Relaxed structures from a DFT study of B on C's site at the C core of the basal 30° Shockley partial in SiC (P63mc)

They can include metastable forms and reference structures, such as a clean host or a free molecule. Learned potentials proposed many of the starting structures, and made any amorphous part.

The defect in the dipole's cell (BC447Si448, charge -1), relaxed in r2SCAN:
896
Lattice="19.1785 -20.1684 -0.681 18.2296 20.1684 0.7312 0 0 12.3107" pbc="T T T"
Si 11.898 0.271 0.048
Si 20.817 -2.2 0.132
C 15.403 -0.328 0.085
C 17.266 -17.957 0.192
Si 20.832 -17.333 0.196
C 20.883 -15.441 0.25
C 20.896 -5.353 0.242
Si 19.103 -4.728 0.228
C 19.053 -2.834 0.157
C 24.432 -2.801 0.185
Si 15.486 -2.216 0.19
Si 26.207 -2.138 0.197
C 15.55 -15.435 0.286
Si 19.111 -14.809 0.26
C 19.138 -12.913 0.291
C 24.496 -12.921 0.315
Si 15.583 -12.288 0.325
Si 20.923 -12.289 0.292
C 15.591 -10.405 0.325
C 20.93 -10.398 0.303
Si 17.367 -9.772 0.302
Si 22.712 -9.762 0.324
C 17.361 -7.88 0.284
C 22.705 -7.861 0.318
Si 15.58 -7.259 0.297
Si 20.917 -7.244 0.284
C 15.561 -5.376 0.27
Si 13.777 -4.752 0.308
Si 24.472 -4.697 0.278
C 13.74 -2.861 0.271
Si 10.238 -2.317 0.343
C 13.804 -12.905 0.364
C 10.256 -10.394 0.427
C 26.286 -10.402 0.385
Si 12.035 -9.775 0.375
C 12.032 -7.897 0.355
Si 10.251 -7.285 0.416
Si 26.284 -7.212 0.393
C 10.247 -5.42 0.42
C 26.28 -5.3 0.359
Si 28.07 -9.769 0.452
C 28.065 -7.855 0.478
Si 8.472 -4.792 0.5
Si 29.894 -4.7 0.544
C 8.467 -2.936 0.548
C 31.671 -5.351 0.597
C 29.938 -2.802 0.604
Si 4.999 -2.221 0.65
Si 8.654 0.267 0.623
C 3.216 -2.845 0.666
Si 31.752 -2.192 0.69
C 5.066 -0.327 0.749
C 31.877 -0.298 0.837
Si 3.323 0.312 0.777
Si 35.418 0.321 0.838
Si 30.14 0.343 0.91
C 3.42 2.204 0.875
Si 7.044 2.799 0.945
C 8.819 2.153 1.012
C 30.2 2.241 1.025
Si 33.737 2.845 0.961
C 7.078 4.698 0.998
Si 5.298 5.343 0.965
Si 7.11 7.86 1.041
Si 28.479 2.971 1.142
Si 10.697 5.295 1.124
Si 32.015 5.374 1.069
C 10.689 7.214 1.126
C 28.489 4.826 1.163
Si 26.709 5.42 1.241
C 26.707 7.295 1.232
Si 12.471 7.852 1.207
Si 28.486 7.904 1.172
C 12.464 9.755 1.217
Si 24.925 10.398 1.228
C 24.927 12.277 1.223
Si 12.471 12.922 1.249
C 24.998 2.251 1.315
C 12.5 4.692 1.264
C 23.182 4.752 1.322
Si 16.076 5.349 1.328
Si 21.403 5.372 1.343
C 16.052 7.247 1.285
C 21.383 7.264 1.31
Si 17.827 7.876 1.305
Si 23.153 7.896 1.285
C 17.817 9.765 1.293
C 23.148 9.774 1.266
Si 14.247 10.389 1.262
Si 19.596 10.399 1.293
C 14.252 12.291 1.283
C 19.602 12.292 1.3
Si 17.827 12.915 1.309
Si 23.158 12.909 1.27
C 17.851 14.804 1.34
C 23.172 14.79 1.301
Si 16.08 15.438 1.339
Si 21.41 15.432 1.337
Si 25.073 0.352 1.437
C 14.348 2.193 1.423
C 19.709 2.216 1.428
Si 12.528 2.79 1.35
Si 17.919 2.836 1.426
Si 23.223 2.864 1.372
C 17.866 4.726 1.359
C 16.129 17.333 1.4
Si 17.92 17.963 1.417
C 23.344 -0.298 1.526
Si 19.808 0.32 1.534
C 17.998 19.859 1.496
C 18.064 -0.322 1.574
Si 14.46 0.298 1.603
C 19.926 -17.959 1.721
Si 18.164 -17.329 1.739
C 16.395 -2.846 1.729
C 21.73 -2.823 1.694
Si 18.149 -2.21 1.684
Si 23.5 -2.182 1.689
C 12.696 -0.348 1.708
C 18.212 -15.44 1.794
Si 16.444 -14.806 1.824
Si 21.79 -14.815 1.799
C 21.815 -12.915 1.829
Si 18.25 -12.29 1.835
C 18.258 -10.402 1.84
Si 20.037 -9.768 1.838
C 14.694 -7.883 1.846
C 20.029 -7.872 1.824
Si 18.246 -7.252 1.816
C 18.225 -5.365 1.779
C 23.581 -5.335 1.819
Si 16.439 -4.738 1.79
Si 21.781 -4.718 1.775
C 27.206 -2.722 1.816
Si 12.823 -2.23 1.804
C 16.469 -12.914 1.855
Si 12.922 -12.276 1.914
Si 23.604 -12.293 1.852
C 12.927 -10.4 1.906
C 23.608 -10.395 1.87
Si 14.701 -9.771 1.866
Si 25.392 -9.76 1.915
C 25.386 -7.848 1.921
Si 12.912 -7.266 1.881
Si 23.596 -7.231 1.861
C 12.895 -5.384 1.865
Si 11.113 -4.759 1.942
Si 27.19 -4.655 1.904
Si 9.363 -9.776 1.975
C 9.36 -7.904 1.962
Si 7.587 -7.28 2.025
Si 28.964 -7.225 2.034
C 11.07 -2.85 1.957
C 7.593 -5.412 2.051
C 28.974 -5.318 2.051
Si 5.838 -4.75 2.107
Si 7.661 -2.258 2.116
Si 29.05 -2.16 2.144
Si 32.58 -4.723 2.16
C 5.868 -2.859 2.167
C 32.63 -2.826 2.228
Si 2.346 -2.209 2.216
C 7.791 -0.364 2.215
Si 34.429 -2.202 2.267
C 2.414 -0.313 2.294
Si 0.664 0.318 2.317
Si 6.015 0.287 2.284
Si 27.634 0.549 2.347
C 34.517 -0.306 2.366
Si 32.76 0.329 2.402
C 6.114 2.179 2.449
Si 4.34 2.821 2.432
C 29.272 -0.294 2.455
C 32.842 2.219 2.496
C 4.389 4.716 2.489
Si 9.77 2.731 2.619
Si 31.091 2.86 2.566
C 9.79 4.653 2.631
C 31.123 4.749 2.614
Si 7.998 5.311 2.56
C 8.006 7.225 2.587
C 27.619 2.368 2.705
Si 29.369 5.418 2.694
C 29.375 7.293 2.703
Si 9.792 7.848 2.654
C 9.786 9.756 2.681
Si 11.568 10.392 2.746
Si 25.851 2.917 2.825
C 25.827 4.79 2.798
Si 13.395 5.331 2.801
Si 24.053 5.396 2.845
C 13.376 7.235 2.763
C 24.042 7.28 2.821
Si 15.154 7.866 2.812
Si 20.493 7.884 2.846
Si 25.816 7.902 2.777
C 15.143 9.76 2.807
C 20.485 9.77 2.83
C 25.814 9.774 2.759
Si 16.925 10.394 2.829
Si 22.261 10.402 2.81
C 11.568 12.301 2.773
C 16.931 12.291 2.843
C 22.266 12.289 2.812
Si 15.152 12.915 2.831
Si 20.495 12.915 2.84
C 11.604 2.139 2.892
C 22.358 2.229 2.93
Si 15.24 2.823 2.949
C 15.193 4.716 2.869
C 20.528 4.736 2.893
Si 18.745 5.36 2.89
C 18.721 7.255 2.851
C 15.176 14.807 2.863
C 20.514 14.801 2.871
Si 18.748 15.436 2.888
C 18.791 17.329 2.946
C 26.054 -0.248 2.991
Si 22.447 0.334 3.046
C 17.043 2.206 2.976
Si 20.577 2.847 2.952
C 15.417 -0.334 3.134
C 20.703 -0.312 3.092
Si 17.155 0.31 3.09
C 19.052 -2.834 3.237
Si 20.814 -2.199 3.212
C 17.266 -17.957 3.269
Si 20.833 -17.333 3.273
C 20.884 -15.442 3.328
Si 19.111 -14.809 3.338
C 15.563 -5.377 3.344
C 20.896 -5.354 3.321
Si 19.103 -4.729 3.307
C 13.746 -2.869 3.329
C 24.448 -2.788 3.261
Si 15.492 -2.222 3.256
Si 26.235 -2.119 3.281
Si 11.795 0.253 3.285
C 15.55 -15.435 3.363
C 13.805 -12.905 3.441
C 19.138 -12.914 3.369
C 24.497 -12.923 3.392
Si 15.583 -12.288 3.401
Si 20.923 -12.29 3.369
C 15.591 -10.405 3.399
C 20.93 -10.398 3.38
Si 17.367 -9.772 3.379
Si 22.712 -9.763 3.402
C 12.032 -7.896 3.432
C 17.361 -7.88 3.36
C 22.704 -7.862 3.396
Si 15.581 -7.261 3.375
Si 20.917 -7.244 3.362
C 26.282 -5.3 3.435
Si 13.781 -4.757 3.381
Si 24.478 -4.69 3.355
C 10.255 -10.393 3.505
C 26.286 -10.403 3.463
Si 12.035 -9.775 3.451
Si 28.07 -9.769 3.529
Si 10.25 -7.288 3.485
Si 26.284 -7.212 3.469
C 10.245 -5.423 3.492
C 28.066 -7.855 3.555
Si 8.475 -4.792 3.584
Si 29.892 -4.701 3.626
C 8.471 -2.92 3.647
Si 10.23 -2.32 3.591
C 31.671 -5.351 3.675
C 3.215 -2.845 3.739
C 29.934 -2.804 3.694
Si 4.996 -2.22 3.721
Si 31.746 -2.188 3.775
C 5.069 -0.326 3.798
Si 3.322 0.312 3.837
Si 8.586 0.258 3.841
C 31.858 -0.294 3.933
Si 35.42 0.321 3.915
Si 30.1 0.351 4.005
C 3.421 2.203 3.95
Si 7.033 2.8 4.025
Si 33.737 2.845 4.039
Si 5.298 5.342 4.044
C 8.809 2.139 4.091
C 30.203 2.239 4.109
C 7.079 4.696 4.077
Si 32.016 5.374 4.147
Si 7.11 7.86 4.12
C 10.216 -0.508 4.153
Si 28.473 2.927 4.229
C 28.485 4.801 4.245
Si 10.698 5.297 4.198
C 10.69 7.214 4.202
C 12.503 4.69 4.33
Si 26.711 5.414 4.319
C 26.708 7.293 4.31
Si 12.472 7.853 4.285
Si 28.486 7.906 4.25
C 12.464 9.755 4.295
C 23.148 9.774 4.344
Si 14.247 10.389 4.34
Si 24.925 10.398 4.306
C 24.926 12.276 4.302
Si 12.471 12.922 4.326
Si 23.158 12.909 4.346
C 24.999 2.26 4.39
Si 12.533 2.793 4.421
Si 23.224 2.865 4.447
C 17.866 4.725 4.437
C 23.182 4.753 4.399
Si 16.076 5.348 4.406
Si 21.404 5.373 4.42
C 16.052 7.246 4.362
C 21.383 7.264 4.387
Si 17.827 7.875 4.383
Si 23.152 7.896 4.362
C 17.817 9.765 4.371
Si 19.596 10.399 4.371
C 14.252 12.291 4.36
C 19.602 12.292 4.378
Si 17.827 12.915 4.387
C 17.851 14.804 4.418
C 23.171 14.79 4.375
Si 16.08 15.437 4.417
Si 21.409 15.431 4.413
Si 25.113 0.369 4.498
C 14.359 2.191 4.492
C 19.707 2.215 4.507
Si 17.917 2.835 4.505
C 16.13 17.333 4.478
Si 17.92 17.963 4.495
C 23.365 -0.29 4.587
Si 19.8 0.319 4.614
C 17.998 19.859 4.574
C 12.848 -0.368 4.746
C 18.049 -0.321 4.655
Si 14.538 0.295 4.658
C 19.928 -17.96 4.799
Si 18.164 -17.33 4.817
C 16.387 -2.844 4.808
C 21.735 -2.821 4.769
Si 18.144 -2.209 4.762
Si 23.505 -2.175 4.761
C 18.212 -15.44 4.872
Si 16.444 -14.806 4.902
Si 21.788 -14.812 4.877
C 16.468 -12.913 4.932
C 21.815 -12.914 4.907
Si 18.25 -12.29 4.912
Si 23.605 -12.295 4.93
C 18.258 -10.402 4.917
C 23.608 -10.396 4.948
Si 14.706 -9.777 4.944
Si 20.037 -9.768 4.916
C 14.705 -7.895 4.923
C 20.029 -7.872 4.902
Si 18.244 -7.252 4.894
Si 23.597 -7.231 4.937
C 12.927 -5.421 4.942
C 18.223 -5.365 4.857
C 23.582 -5.335 4.894
Si 16.435 -4.737 4.869
Si 21.783 -4.717 4.851
C 27.197 -2.732 4.897
Si 12.873 -2.262 4.877
Si 12.923 -12.275 4.991
C 12.927 -10.399 4.983
Si 25.393 -9.761 4.992
C 9.362 -7.895 5.04
C 25.387 -7.847 4.998
Si 12.928 -7.286 4.959
Si 11.151 -4.838 5.015
Si 27.187 -4.659 4.982
C 11.167 -3.01 5.017
Si 9.364 -9.772 5.053
Si 7.586 -7.278 5.102
Si 28.964 -7.226 5.113
C 7.587 -5.407 5.127
C 28.972 -5.322 5.13
Si 5.828 -4.755 5.184
Si 32.582 -4.724 5.237
C 5.84 -2.87 5.244
Si 7.602 -2.252 5.2
Si 29.021 -2.149 5.223
C 32.634 -2.829 5.303
Si 2.351 -2.209 5.294
Si 34.431 -2.202 5.343
C 7.61 -0.359 5.3
C 2.427 -0.313 5.371
C 34.523 -0.307 5.44
Si 0.669 0.317 5.394
Si 5.924 0.301 5.371
C 29.161 -0.264 5.515
Si 32.771 0.33 5.471
C 6.097 2.188 5.528
Si 4.331 2.83 5.512
C 32.846 2.22 5.573
Si 31.095 2.863 5.64
C 4.385 4.721 5.567
Si 8.002 5.307 5.638
Si 9.798 2.735 5.69
C 9.796 4.652 5.705
C 31.125 4.75 5.691
C 8.007 7.222 5.664
Si 9.792 7.848 5.732
C 27.59 2.371 5.778
Si 29.37 5.42 5.763
C 13.374 7.23 5.84
C 29.376 7.295 5.778
C 9.786 9.756 5.758
C 25.815 9.776 5.837
Si 11.568 10.392 5.824
C 10.243 -0.517 5.901
Si 25.837 2.928 5.9
C 15.191 4.713 5.948
C 25.821 4.796 5.878
Si 13.392 5.325 5.88
Si 24.05 5.4 5.923
C 18.721 7.255 5.928
C 24.041 7.283 5.899
Si 15.153 7.865 5.889
Si 20.493 7.884 5.924
Si 25.816 7.903 5.854
C 15.143 9.759 5.885
C 20.485 9.77 5.908
Si 16.924 10.393 5.907
Si 22.261 10.402 5.888
C 11.568 12.3 5.851
C 16.93 12.29 5.921
C 22.266 12.29 5.89
Si 15.152 12.914 5.909
Si 20.495 12.915 5.917
C 15.177 14.806 5.94
C 20.515 14.802 5.949
C 25.948 -0.286 6.047
C 11.639 2.154 5.955
C 22.362 2.229 6.007
Si 15.235 2.821 6.029
Si 20.58 2.846 6.029
C 20.529 4.735 5.971
Si 18.746 5.36 5.967
Si 18.749 15.436 5.966
C 18.793 17.331 6.024
Si 22.459 0.335 6.114
Si 27.59 0.553 6.141
C 17.039 2.206 6.056
C 15.402 -0.331 6.237
C 20.712 -0.312 6.165
Si 11.871 0.261 6.198
Si 17.149 0.31 6.183
C 17.266 -17.957 6.347
C 19.054 -2.835 6.312
C 24.432 -2.801 6.34
Si 15.492 -2.219 6.345
Si 20.818 -2.2 6.287
Si 20.832 -17.333 6.352
C 15.549 -15.435 6.441
C 20.884 -15.442 6.405
Si 19.111 -14.809 6.416
C 19.139 -12.914 6.446
Si 20.924 -12.29 6.447
C 17.361 -7.88 6.439
Si 20.917 -7.244 6.439
C 15.563 -5.377 6.425
C 20.897 -5.354 6.397
Si 19.104 -4.729 6.383
Si 24.472 -4.697 6.434
C 13.746 -2.865 6.425
Si 26.207 -2.138 6.352
C 13.804 -12.905 6.519
C 24.5 -12.927 6.47
Si 15.583 -12.288 6.48
C 15.591 -10.405 6.48
C 20.931 -10.398 6.458
C 26.286 -10.403 6.541
Si 12.035 -9.775 6.531
Si 17.367 -9.772 6.457
Si 22.713 -9.763 6.48
C 12.032 -7.895 6.51
C 22.705 -7.861 6.473
Si 15.581 -7.261 6.453
Si 26.284 -7.212 6.548
C 26.28 -5.3 6.514
Si 13.78 -4.756 6.465
Si 10.252 -2.321 6.492
C 10.256 -10.394 6.582
Si 28.07 -9.769 6.607
C 28.065 -7.856 6.633
Si 10.251 -7.286 6.571
C 10.247 -5.419 6.574
Si 8.478 -4.784 6.652
Si 29.894 -4.7 6.699
C 8.484 -2.907 6.693
C 31.671 -5.351 6.752
C 3.215 -2.845 6.822
C 29.938 -2.802 6.759
Si 4.995 -2.221 6.807
Si 31.752 -2.192 6.845
Si 8.66 0.243 6.755
C 5.06 -0.327 6.902
Si 3.318 0.312 6.932
C 31.877 -0.298 6.992
Si 35.417 0.321 6.993
C 3.419 2.203 7.03
Si 30.14 0.343 7.065
C 8.847 2.113 7.15
Si 7.05 2.783 7.098
Si 33.737 2.845 7.117
Si 5.303 5.336 7.122
C 30.2 2.241 7.181
C 7.088 4.684 7.154
Si 32.015 5.374 7.225
Si 7.111 7.858 7.197
Si 28.479 2.971 7.297
C 28.489 4.826 7.318
Si 10.697 5.294 7.28
C 10.689 7.212 7.281
Si 28.486 7.904 7.328
C 12.499 4.686 7.413
Si 26.709 5.419 7.396
C 16.053 7.247 7.439
C 26.707 7.295 7.387
Si 12.472 7.852 7.362
Si 23.153 7.896 7.44
C 12.463 9.754 7.372
C 17.817 9.765 7.448
C 23.148 9.775 7.422
Si 14.247 10.389 7.418
Si 19.596 10.399 7.448
Si 24.925 10.399 7.384
C 14.252 12.291 7.438
C 24.926 12.279 7.379
Si 12.471 12.922 7.404
Si 23.157 12.909 7.426
C 24.999 2.251 7.471
Si 12.525 2.785 7.51
Si 23.223 2.864 7.527
C 17.867 4.726 7.513
C 23.182 4.752 7.478
Si 16.077 5.349 7.483
Si 21.404 5.372 7.498
C 21.383 7.264 7.465
Si 17.827 7.876 7.46
C 19.602 12.292 7.456
Si 17.826 12.915 7.464
C 17.85 14.804 7.495
C 23.171 14.79 7.457
Si 16.079 15.438 7.495
Si 21.409 15.431 7.493
Si 25.074 0.352 7.593
C 14.345 2.19 7.575
C 19.709 2.215 7.582
Si 17.919 2.836 7.581
C 16.128 17.333 7.556
Si 17.919 17.963 7.573
C 18.066 -0.322 7.726
C 23.344 -0.298 7.682
Si 14.457 0.295 7.749
Si 19.81 0.32 7.688
C 17.996 19.859 7.651
C 21.731 -2.823 7.85
Si 18.15 -2.21 7.839
Si 23.5 -2.182 7.844
C 12.677 -0.351 7.835
C 19.926 -17.959 7.876
Si 18.164 -17.329 7.895
C 18.212 -15.439 7.949
C 18.226 -5.365 7.934
Si 16.44 -4.739 7.946
Si 21.781 -4.718 7.93
C 16.396 -2.847 7.884
Si 16.444 -14.806 7.979
Si 21.791 -14.816 7.954
C 16.469 -12.914 8.01
C 21.816 -12.916 7.984
Si 18.25 -12.29 7.99
Si 23.605 -12.295 8.007
C 18.258 -10.402 7.995
C 23.608 -10.396 8.025
Si 14.701 -9.772 8.022
Si 20.037 -9.768 7.994
C 14.694 -7.883 8.001
C 20.03 -7.872 7.98
Si 12.912 -7.266 8.038
Si 18.246 -7.252 7.971
Si 23.596 -7.231 8.017
C 12.896 -5.385 8.02
C 23.581 -5.335 7.975
C 27.206 -2.722 7.972
Si 12.828 -2.235 7.957
Si 12.922 -12.276 8.069
C 12.927 -10.4 8.061
Si 9.363 -9.776 8.13
Si 25.393 -9.761 8.07
C 9.36 -7.903 8.116
C 25.386 -7.848 8.076
Si 11.114 -4.759 8.095
Si 27.19 -4.655 8.059
C 11.073 -2.847 8.095
Si 7.588 -7.275 8.178
Si 28.964 -7.225 8.19
C 7.596 -5.402 8.201
C 28.974 -5.318 8.207
Si 5.838 -4.749 8.262
Si 32.58 -4.723 8.316
C 5.871 -2.858 8.319
Si 7.662 -2.254 8.277
Si 29.05 -2.16 8.299
C 7.797 -0.364 8.346
C 32.63 -2.826 8.383
Si 2.345 -2.208 8.372
Si 34.429 -2.202 8.422
C 2.41 -0.313 8.448
Si 6.016 0.285 8.431
C 34.517 -0.306 8.521
Si 0.662 0.318 8.471
Si 27.634 0.549 8.502
C 29.272 -0.294 8.61
Si 32.76 0.329 8.557
C 6.12 2.175 8.603
Si 4.343 2.818 8.587
C 4.391 4.714 8.644
C 32.842 2.219 8.651
Si 31.09 2.861 8.722
Si 8.002 5.305 8.718
C 8.007 7.221 8.742
Si 9.785 2.72 8.784
C 9.791 4.645 8.783
C 31.123 4.749 8.77
Si 29.369 5.418 8.85
Si 9.792 7.847 8.81
C 9.786 9.755 8.836
C 27.619 2.368 8.86
C 13.376 7.234 8.915
C 29.375 7.294 8.859
Si 25.816 7.902 8.933
C 25.814 9.774 8.914
Si 11.568 10.391 8.902
C 11.568 12.3 8.928
C 11.617 2.143 9.05
Si 25.851 2.917 8.98
C 15.193 4.715 9.022
C 20.528 4.736 9.049
C 25.827 4.79 8.953
Si 13.395 5.33 8.954
Si 18.744 5.36 9.045
Si 24.053 5.396 9
C 18.721 7.255 9.006
C 24.042 7.28 8.976
Si 15.153 7.866 8.966
Si 20.492 7.884 9.002
C 15.143 9.76 8.963
C 20.485 9.77 8.985
Si 16.924 10.394 8.985
Si 22.261 10.402 8.965
C 16.93 12.291 8.998
C 22.266 12.289 8.967
Si 15.151 12.915 8.987
Si 20.494 12.915 8.995
C 15.176 14.807 9.018
C 20.514 14.801 9.026
Si 18.748 15.436 9.044
C 26.054 -0.248 9.146
C 17.043 2.207 9.128
C 22.358 2.229 9.085
Si 15.241 2.823 9.104
Si 20.577 2.847 9.107
C 18.791 17.329 9.101
C 20.702 -0.312 9.247
Si 17.155 0.31 9.239
Si 22.447 0.334 9.201
C 15.418 -0.334 9.278
C 17.266 -17.957 9.424
Si 20.833 -17.333 9.427
C 19.051 -2.834 9.393
C 24.448 -2.788 9.417
Si 15.49 -2.221 9.41
Si 20.814 -2.199 9.368
Si 26.235 -2.119 9.436
Si 11.793 0.251 9.429
C 15.55 -15.435 9.518
C 20.884 -15.442 9.482
Si 19.111 -14.809 9.493
C 19.138 -12.914 9.524
C 24.498 -12.923 9.548
Si 20.924 -12.29 9.524
C 20.93 -10.398 9.535
Si 17.367 -9.772 9.534
C 17.361 -7.88 9.515
Si 15.581 -7.26 9.53
Si 20.916 -7.244 9.517
C 15.563 -5.377 9.499
C 20.895 -5.354 9.476
Si 13.78 -4.755 9.538
Si 19.103 -4.729 9.462
Si 24.478 -4.69 9.511
C 13.745 -2.868 9.483
C 13.805 -12.905 9.597
Si 15.583 -12.289 9.556
C 15.591 -10.405 9.554
C 26.286 -10.403 9.618
Si 12.035 -9.775 9.607
Si 22.712 -9.763 9.557
C 12.032 -7.896 9.588
C 22.704 -7.862 9.551
Si 10.25 -7.287 9.639
Si 26.284 -7.212 9.624
C 10.245 -5.424 9.642
C 26.282 -5.3 9.59
C 10.255 -10.392 9.66
Si 28.07 -9.769 9.685
C 28.066 -7.855 9.71
Si 8.478 -4.785 9.742
Si 10.237 -2.304 9.743
C 31.671 -5.351 9.831
Si 29.892 -4.701 9.782
C 8.476 -2.915 9.803
C 29.934 -2.804 9.849
C 3.216 -2.845 9.893
Si 4.999 -2.22 9.877
Si 31.746 -2.188 9.93
C 5.067 -0.325 9.945
Si 3.323 0.312 9.989
Si 8.607 0.25 9.991
C 31.858 -0.294 10.088
Si 35.42 0.321 10.071
C 3.421 2.203 10.104
C 10.236 -0.5 10.188
Si 30.1 0.351 10.16
C 8.813 2.135 10.247
Si 7.04 2.796 10.183
Si 33.737 2.845 10.194
C 7.081 4.694 10.233
Si 5.3 5.341 10.2
C 30.203 2.239 10.265
Si 32.016 5.374 10.302
Si 7.111 7.858 10.275
Si 28.473 2.927 10.384
C 28.485 4.801 10.4
Si 10.699 5.293 10.356
C 10.69 7.213 10.357
Si 12.472 7.851 10.439
Si 28.486 7.906 10.406
C 12.464 9.754 10.45
C 24.998 2.26 10.545
C 12.507 4.696 10.483
Si 26.711 5.414 10.474
C 16.051 7.246 10.517
C 21.383 7.264 10.543
C 26.708 7.293 10.465
Si 17.826 7.875 10.538
Si 23.153 7.896 10.517
C 17.817 9.765 10.526
C 23.148 9.775 10.499
Si 14.247 10.389 10.495
Si 19.596 10.399 10.526
Si 24.925 10.399 10.46
C 14.252 12.291 10.515
C 19.602 12.292 10.534
C 24.927 12.278 10.454
Si 12.471 12.922 10.482
Si 17.827 12.915 10.542
Si 23.158 12.91 10.501
C 23.172 14.791 10.53
C 14.367 2.195 10.647
Si 12.543 2.8 10.582
Si 23.224 2.865 10.602
C 17.865 4.725 10.592
C 23.182 4.753 10.555
Si 16.074 5.347 10.561
Si 21.403 5.373 10.575
C 17.851 14.804 10.573
Si 16.08 15.437 10.572
Si 21.41 15.432 10.568
C 16.13 17.333 10.633
C 23.364 -0.289 10.742
Si 25.113 0.369 10.653
C 19.707 2.215 10.661
Si 17.916 2.834 10.66
Si 17.92 17.963 10.651
C 17.998 19.859 10.73
C 18.046 -0.32 10.809
Si 14.546 0.297 10.808
Si 19.798 0.319 10.769
C 21.735 -2.82 10.924
Si 18.141 -2.209 10.918
Si 23.505 -2.175 10.916
C 12.871 -0.36 10.881
C 19.929 -17.96 10.953
Si 18.165 -17.33 10.972
C 18.213 -15.44 11.027
Si 21.787 -14.811 11.031
Si 18.244 -7.252 11.049
C 18.222 -5.364 11.012
C 23.582 -5.335 11.049
Si 16.434 -4.736 11.024
Si 21.783 -4.717 11.007
C 16.384 -2.842 10.963
Si 12.861 -2.251 11.031
Si 16.444 -14.806 11.057
C 16.468 -12.913 11.088
C 21.814 -12.913 11.062
Si 12.923 -12.275 11.146
Si 18.249 -12.29 11.068
Si 23.604 -12.293 11.085
C 12.928 -10.399 11.139
C 18.258 -10.402 11.073
C 23.608 -10.395 11.103
Si 14.706 -9.777 11.099
Si 20.036 -9.768 11.071
Si 25.393 -9.76 11.147
C 14.706 -7.897 11.079
C 20.028 -7.872 11.057
Si 12.929 -7.287 11.115
Si 23.597 -7.231 11.092
C 12.929 -5.425 11.098
Si 27.187 -4.659 11.138
C 27.197 -2.732 11.053
Si 9.364 -9.772 11.208
C 9.363 -7.896 11.195
C 25.387 -7.847 11.153
Si 11.153 -4.838 11.167
C 11.168 -3.024 11.161
Si 7.587 -7.279 11.255
Si 28.964 -7.227 11.268
C 7.587 -5.412 11.279
C 28.972 -5.322 11.285
Si 5.83 -4.754 11.339
Si 32.582 -4.724 11.392
C 5.842 -2.87 11.398
Si 2.353 -2.209 11.449
Si 7.611 -2.246 11.365
Si 29.021 -2.149 11.378
C 7.599 -0.358 11.443
C 32.635 -2.828 11.459
Si 34.432 -2.202 11.498
C 2.431 -0.313 11.526
Si 0.672 0.317 11.549
Si 5.926 0.303 11.521
C 34.524 -0.307 11.596
Si 32.772 0.33 11.626
C 29.16 -0.263 11.67
C 6.095 2.192 11.684
C 32.846 2.22 11.728
Si 4.332 2.831 11.666
C 4.383 4.723 11.722
Si 31.095 2.863 11.796
C 31.125 4.75 11.846
Si 8.003 5.307 11.795
C 8.007 7.224 11.819
C 27.59 2.372 11.934
Si 9.802 2.72 11.856
C 9.796 4.651 11.861
Si 29.37 5.42 11.919
C 29.376 7.295 11.933
Si 9.792 7.847 11.887
C 9.786 9.756 11.914
B 10.219 -0.488 11.986
C 25.821 4.796 12.033
Si 13.392 5.326 12.037
C 13.374 7.232 11.996
Si 15.152 7.865 12.045
Si 25.816 7.904 12.009
C 15.143 9.759 12.04
C 25.815 9.776 11.991
Si 11.568 10.391 11.979
Si 22.262 10.403 12.043
C 11.568 12.3 12.006
C 22.267 12.291 12.044
C 11.661 2.182 12.112
Si 25.836 2.928 12.055
C 15.191 4.715 12.104
C 20.529 4.735 12.126
Si 18.745 5.36 12.123
Si 24.05 5.4 12.078
C 18.721 7.255 12.083
C 24.041 7.283 12.054
Si 20.493 7.884 12.079
C 20.485 9.77 12.063
Si 16.924 10.394 12.062
C 16.93 12.291 12.076
Si 15.152 12.914 12.064
Si 20.496 12.916 12.073
C 15.177 14.806 12.095
C 20.516 14.802 12.104
Si 18.75 15.436 12.121
C 25.948 -0.286 12.202
C 17.04 2.207 12.212
C 22.361 2.229 12.162
Si 15.236 2.822 12.185
Si 20.579 2.846 12.185
C 18.795 17.331 12.179
C 20.71 -0.312 12.32
Si 17.147 0.311 12.34
Si 22.458 0.335 12.269
Si 27.589 0.553 12.297
